Relaxed structures from a DFT study of these cases:
- bulk polar (Pca21) HfO2; stress-free
- bulk fcc Au; stress-free
- a shorted capacitor of polar (Pca21) HfO2 (001) between Au(111) electrodes; 8 cation planes thick, fcc Au strained to fit the film, abrupt single-domain model

They can include metastable forms, forms that only their symmetry keeps from distorting, and reference structures, such as a clean host or a free molecule. Many lattices were held, and may come from another functional. Learned potentials proposed many of the starting structures, and made any amorphous part.

A periodic stack of film and electrode (50 Au, 48 Hf and 96 O atoms), relaxed in r2SCAN+rVV10 with its third lattice vector free:
194
Lattice="5.2214 0 0 0 15.0354 0 -2.4798 -7.033 32.6666" pbc="T T T"
O 0.301 6.57 0.746
O 1.231 11.572 0.73
O 3.838 1.214 0.772
O 2.92 6.202 0.762
O 1.5 8.845 1.038
O 1.489 3.697 1.135
O 4.084 3.92 1.076
O 4.133 9.098 1.111
O 4.139 13.617 1.071
O 1.529 14.211 1.072
Hf 2.904 0.049 2.423
Hf 0.035 2.793 2.389
Hf 2.636 5.054 2.397
Hf 0.03 7.73 2.377
Hf 2.657 9.984 2.352
Hf 0.296 12.719 2.406
O 1.869 1.691 2.974
O 4.484 11.088 2.973
O 4.548 1.061 3.202
O 4.317 6.091 3.194
O 1.701 6.692 3.191
O 1.943 11.713 3.178
O 3.736 3.666 3.606
O 1.092 4.06 3.63
O 3.704 8.717 3.605
O 1.131 9.117 3.584
O 3.885 13.694 3.644
O 1.271 14.109 3.642
Hf -0.17 0.012 4.943
Hf 2.381 2.682 4.891
Hf -0.263 5.082 4.915
Hf 2.351 7.701 4.904
Hf -0.228 10.092 4.875
Hf 2.441 12.752 4.935
O 3.256 0.992 5.584
O 0.662 1.729 5.602
O 3.218 6.033 5.644
O 0.613 6.745 5.644
O 3.274 11.04 5.595
O 0.647 11.776 5.576
O 3.935 3.666 6.139
O 1.337 4.076 6.145
O 3.95 8.695 6.133
O 1.326 9.108 6.13
O 1.357 -0.932 6.177
O 3.965 13.697 6.179
Hf 2.748 0.037 7.442
Hf 0.127 2.723 7.416
Hf 2.717 5.04 7.435
Hf 0.108 7.735 7.433
Hf 2.74 10.046 7.412
Hf 0.139 12.726 7.44
O 4.51 0.998 8.084
O 1.889 1.753 8.093
O 4.48 6.015 8.108
O 1.867 6.756 8.112
O 4.502 11.012 8.089
O 1.902 11.771 8.079
O 3.805 -1.346 8.687
O 1.194 -0.924 8.684
O 3.793 3.666 8.678
O 1.176 4.088 8.681
O 3.788 8.679 8.677
O 1.184 9.106 8.676
Hf -0.219 0.024 9.941
Hf 2.384 2.715 9.938
Hf -0.233 5.044 9.938
Hf 2.376 7.732 9.941
Hf -0.229 10.054 9.943
Hf 2.391 12.736 9.943
O 3.221 0.98 10.565
O 0.612 1.765 10.582
O 3.219 5.998 10.594
O 0.609 6.771 10.593
O 3.216 10.994 10.572
O 0.604 11.795 10.557
O 3.931 -1.353 11.199
O 1.316 -0.915 11.195
O 3.928 3.663 11.206
O 1.315 4.098 11.203
O 3.921 8.667 11.203
O 1.315 9.108 11.208
Hf 0.135 -2.313 12.443
Hf 2.74 0.037 12.432
Hf 0.138 2.705 12.441
Hf 2.74 5.047 12.44
Hf 0.126 7.726 12.441
Hf 2.749 10.066 12.453
O -0.671 0.936 13
O 1.938 1.811 13.027
O 1.923 6.807 13.048
O -0.657 10.937 12.988
O 1.956 11.851 12.972
O -0.687 5.959 13.055
O 3.821 -1.368 13.712
O 1.225 -0.889 13.71
O 3.813 3.643 13.741
O 1.214 4.116 13.737
O 3.838 8.644 13.737
O 1.201 9.122 13.739
Hf 2.366 -2.297 14.918
Hf -0.243 0.015 14.898
Hf -0.251 5.007 14.931
Hf 2.365 7.759 14.917
Hf 2.358 2.725 14.951
Hf -0.249 10.063 14.951
O 0.462 -3.082 15.211
O 3.055 10.836 15.222
O 3.117 0.88 15.315
O 0.477 1.882 15.327
O 3.131 5.925 15.409
O 0.53 6.831 15.412
O 3.857 -1.385 16.244
O 1.23 -0.838 16.243
O 3.849 3.628 16.304
O 1.229 4.162 16.295
O 3.833 8.583 16.292
O 1.25 9.123 16.293
Hf 0.145 -2.407 17.222
Hf 2.755 10.187 17.243
O 2.036 -3.031 17.347
Hf 2.744 0.16 17.263
Hf 0.13 2.571 17.288
Hf 2.724 5.185 17.304
Hf 0.117 7.577 17.301
O -0.561 10.79 17.286
O 2.023 1.977 17.49
O -0.615 0.792 17.577
O -0.611 5.774 17.676
O 1.995 6.98 17.706
Au 2.843 -1.351 19.711
Au 0.242 -0.931 19.658
Au 1.977 4.158 19.921
Au -0.619 8.681 19.887
Au -0.668 -3.552 20.001
Au -0.614 2.93 20.044
Au 2.006 9.976 19.963
Au 1.899 1.3 20.1
Au -0.778 5.781 20.128
Au 1.844 7.117 20.141
Au -1.325 1.055 22.116
Au 1.311 -3.32 22.161
Au -1.28 -1.876 22.27
Au 1.27 -0.414 22.268
Au 1.062 2.688 22.346
Au 1.065 5.691 22.349
Au -1.477 7.292 22.341
Au -1.44 10.18 22.344
Au -1.598 4.206 22.371
Au 1.132 8.765 22.373
Au 2.979 -0.429 24.507
Au 0.271 1.022 24.515
Au 2.883 2.544 24.454
Au 0.269 4.198 24.538
Au 0.276 -4.778 24.616
Au 2.893 -3.321 24.597
Au 0.361 -1.889 24.592
Au 2.895 5.794 24.558
Au 0.316 7.296 24.615
Au 2.938 8.78 24.625
Au 2.028 1.101 26.697
Au -0.569 2.632 26.662
Au 2.113 4.172 26.662
Au -0.513 5.71 26.748
Au 2.017 -4.884 26.883
Au -0.642 -3.359 26.898
Au -0.652 -0.385 26.907
Au 2.097 7.235 26.86
Au -0.544 8.699 26.938
Au 1.96 -1.87 26.95
Au 1.198 -0.017 29.002
Au -1.458 1.423 28.974
Au 1.16 2.838 28.952
Au -1.428 4.236 28.977
Au 1.208 5.573 28.997
Au 1.131 -3.66 29.106
Au -1.469 -2.017 29.111
Au -1.394 7.068 29.107
Au -1.509 -5.048 29.229
Au 1.139 8.502 29.238
O -1.617 -1.288 31.13
O 0.978 -0.149 31.107
O 0.967 -3.234 31.23
O -1.652 1.86 31.185
O -1.426 6.49 31.271
O 1.173 7.342 31.28
O -1.364 -5.506 31.984
O 1.284 4.264 32.019
Hf 1.898 -1.628 32.181
Hf -0.722 0.267 32.151
Hf 0.183 5.906 32.348
Hf -2.438 7.872 32.363
Hf 0.178 -4.401 32.613
Hf -2.404 3.097 32.551
